Relaxed structures: I4/mmm TaNi2(001) on I-42d AgGaS2(110)

8 cells of TaNi2(001) on 2 of AgGaS2(110), with [100] along [1-11]; the film is strained by +4.8% and +1.5% in the plane and −1.8% along its normal. The learned potential PET-MAD placed the film on the substrate, for up to three pairs of terminations. DFT then relaxed up to 6 Å on each side of the interface, with the rest of the substrate held and the rest of the film rigid, and the same atoms of each slab alone.

The interface (22 Ag, 22 Ga, 48 Ni, 44 S and 24 Ta atoms), relaxed in r2SCAN+rVV10:
160
Lattice="6.56 0 0 -3.0938 12.75 0 0 0 46.08" pbc="T T F"
S 2.85 5.71 6.851
S 1.303 12.085 6.851
S 0.042 2.32 7.505
S -1.504 8.695 7.505
Ag 2.267 3.533 7.824
Ag 0.72 9.908 7.824
Ga 6.098 0.163 7.879
Ga 4.551 6.538 7.879
Ag 1.957 6.259 9.157
Ag 0.41 12.634 9.157
S -0.564 5.521 9.27
S -2.111 11.896 9.27
Ga 5.769 3.246 9.395
Ga 4.222 9.621 9.395
S 3.637 2.438 9.615
S 2.09 8.813 9.615
S 0.32 2.533 11.28
S -1.227 8.908 11.28
Ga 2.497 3.181 11.44
Ga 0.95 9.556 11.44
Ag 6.537 0.018 11.456
Ag 4.991 6.393 11.456
S 2.626 5.462 11.552
S 1.079 11.837 11.552
S 3.425 2.27 13.308
S 1.878 8.645 13.308
Ga 3.28 0 13.461
Ag -0.773 3.188 13.461
Ga 1.733 6.375 13.461
Ag -2.32 9.562 13.461
S -0.439 5.699 13.615
S -1.986 12.074 13.615
S 2.841 5.699 15.335
S 1.294 12.074 15.335
Ga 0 0 15.489
Ag 2.507 3.188 15.489
Ga -1.547 6.375 15.489
Ag 0.96 9.562 15.489
S 0.145 2.27 15.642
S -1.402 8.645 15.642
S -0.629 5.457 17.363
S -2.175 11.832 17.363
Ag 3.28 0 17.516
Ga -0.773 3.188 17.516
Ag 1.733 6.375 17.516
Ga -2.32 9.562 17.516
S 3.615 2.511 17.67
S 2.068 8.886 17.67
S 0.335 2.511 19.39
S -1.212 8.886 19.39
Ag 0 0 19.544
Ga 2.507 3.188 19.544
Ag -1.547 6.375 19.544
Ga 0.96 9.562 19.544
S 2.651 5.457 19.697
S 1.105 11.832 19.697
S 3.425 2.27 21.418
S 1.878 8.645 21.418
Ga 3.28 0 21.571
Ag -0.773 3.188 21.571
Ga 1.733 6.375 21.571
Ag -2.32 9.562 21.571
S -0.439 5.699 21.725
S -1.986 12.074 21.725
Ag 2.281 3.24 23.42
S 2.821 5.714 23.437
S 1.306 12.064 23.437
Ga -0.001 0.013 23.6
Ga 5.002 6.384 23.578
Ag 1.01 9.579 23.608
S -1.324 8.635 23.767
S 0.021 2.277 23.874
S -2.088 11.763 25.374
S -0.799 5.501 25.506
Ag 3.336 0.065 25.602
Ag 1.742 6.264 25.631
S 3.372 2.602 25.653
Ga 5.548 3.211 25.716
S 2.2 8.828 25.699
Ga -2.183 9.487 25.711
Ag 4.393 6.176 27.567
Ag -2.095 12.584 27.692
Ga 2.782 2.869 27.837
S -1.011 9.26 27.768
S -0.297 2.826 27.908
Ga 1.852 9.222 27.886
S 1.202 12.441 27.982
S 1.206 5.894 28.112
Ni 5.684 1.034 29.121
Ni -0.558 4.703 29.133
Ni -0.24 7.502 29.071
Ni -0.211 11.033 29.09
Ni 2.602 11.096 29.136
Ni 2.865 0.973 29.189
Ni 2.818 4.76 29.171
Ni 2.578 7.374 29.195
Ta -2.097 9.239 30.102
Ta 1.137 2.797 30.205
Ta 4.358 2.944 30.304
Ta 4.442 6.117 30.496
Ta 1.237 9.236 30.478
Ta -2.071 12.422 30.459
Ta 1.074 6.008 30.625
Ta 1.212 12.408 30.674
Ni 6.086 1.402 31.612
Ni -0.548 4.333 31.636
Ni -0.547 7.794 31.61
Ni -0.583 10.691 31.602
Ni 2.967 10.722 31.641
Ni 2.657 1.394 31.652
Ni 2.763 4.369 31.652
Ni 2.889 7.753 31.667
Ni 4.378 2.834 32.912
Ni 1.096 2.908 32.919
Ni 4.433 6.036 32.95
Ni 1.181 9.264 32.944
Ni -2.039 12.447 32.939
Ni 1.138 6.087 33.004
Ni -2.081 9.225 32.956
Ni 1.241 12.437 33.019
Ta 2.715 1.279 34.22
Ta 5.995 1.279 34.22
Ta -0.519 4.466 34.22
Ta 2.761 4.466 34.22
Ta -0.472 7.654 34.22
Ta 2.808 7.654 34.22
Ta -0.426 10.841 34.22
Ta 2.854 10.841 34.22
Ni 1.094 2.873 35.503
Ni 4.374 2.873 35.503
Ni 1.141 6.06 35.503
Ni 4.421 6.06 35.503
Ni -2.093 9.248 35.503
Ni 1.187 9.248 35.503
Ni -2.046 12.435 35.503
Ni 1.234 12.435 35.503
Ni 2.712 1.28 36.751
Ni 5.992 1.28 36.751
Ni -0.521 4.468 36.751
Ni 2.759 4.468 36.751
Ni -0.474 7.655 36.751
Ni 2.806 7.655 36.751
Ni -0.428 10.843 36.751
Ni 2.852 10.843 36.751
Ta 1.091 2.868 38.061
Ta 4.371 2.868 38.061
Ta 1.138 6.055 38.061
Ta 4.418 6.055 38.061
Ta -2.096 9.243 38.061
Ta 1.184 9.243 38.061
Ta -2.049 12.43 38.061
Ta 1.231 12.43 38.061
Ni 2.706 1.276 39.237
Ni 5.986 1.276 39.237
Ni -0.527 4.463 39.237
Ni 2.753 4.463 39.237
Ni -0.481 7.651 39.237
Ni 2.799 7.651 39.237
Ni -0.434 10.838 39.237
Ni 2.846 10.838 39.237

The strained slab of I4/mmm TaNi2(001) alone (48 Ni and 24 Ta atoms), relaxed in r2SCAN+rVV10:
72
Lattice="6.56 0 0 -3.0938 12.75 0 0 0 23.04" pbc="T T F"
Ni 2.718 1.274 6.517
Ni 5.998 1.274 6.517
Ni -0.516 4.461 6.517
Ni 2.764 4.461 6.517
Ni -0.469 7.649 6.517
Ni 2.811 7.649 6.517
Ni -0.422 10.836 6.517
Ni 2.857 10.836 6.517
Ta 1.102 2.867 7.695
Ta 4.382 2.867 7.695
Ta 1.148 6.055 7.695
Ta 4.428 6.055 7.695
Ta -2.085 9.242 7.695
Ta 1.195 9.242 7.695
Ta -2.038 12.43 7.695
Ta 1.242 12.43 7.695
Ni 2.718 1.274 8.99
Ni 5.998 1.274 8.99
Ni -0.515 4.461 8.99
Ni 2.765 4.461 8.99
Ni -0.468 7.649 8.99
Ni 2.812 7.649 8.99
Ni -0.422 10.836 8.99
Ni 2.858 10.836 8.99
Ni 1.102 2.867 10.24
Ni 4.382 2.867 10.24
Ni 1.148 6.055 10.24
Ni 4.428 6.055 10.24
Ni -2.085 9.242 10.24
Ni 1.195 9.242 10.24
Ni -2.039 12.43 10.24
Ni 1.241 12.43 10.24
Ta 2.719 1.273 11.52
Ta 5.999 1.273 11.52
Ta -0.515 4.46 11.52
Ta 2.765 4.46 11.52
Ta -0.468 7.648 11.52
Ta 2.812 7.648 11.52
Ta -0.422 10.836 11.52
Ta 2.858 10.836 11.52
Ni 1.099 2.867 12.803
Ni 4.378 2.867 12.803
Ni 1.145 6.054 12.803
Ni 4.425 6.054 12.803
Ni -2.088 9.242 12.803
Ni 1.192 9.242 12.803
Ni -2.042 12.429 12.803
Ni 1.238 12.429 12.803
Ni 2.717 1.274 14.052
Ni 5.997 1.274 14.052
Ni -0.517 4.462 14.052
Ni 2.763 4.462 14.052
Ni -0.47 7.649 14.052
Ni 2.81 7.649 14.052
Ni -0.424 10.837 14.052
Ni 2.856 10.837 14.052
Ta 1.095 2.862 15.361
Ta 4.375 2.862 15.361
Ta 1.142 6.049 15.361
Ta 4.422 6.049 15.361
Ta -2.092 9.237 15.361
Ta 1.188 9.237 15.361
Ta -2.045 12.424 15.361
Ta 1.235 12.424 15.361
Ni 2.71 1.27 16.537
Ni 5.99 1.27 16.537
Ni -0.523 4.457 16.537
Ni 2.757 4.457 16.537
Ni -0.477 7.645 16.537
Ni 2.803 7.645 16.537
Ni -0.43 10.832 16.537
Ni 2.85 10.832 16.537
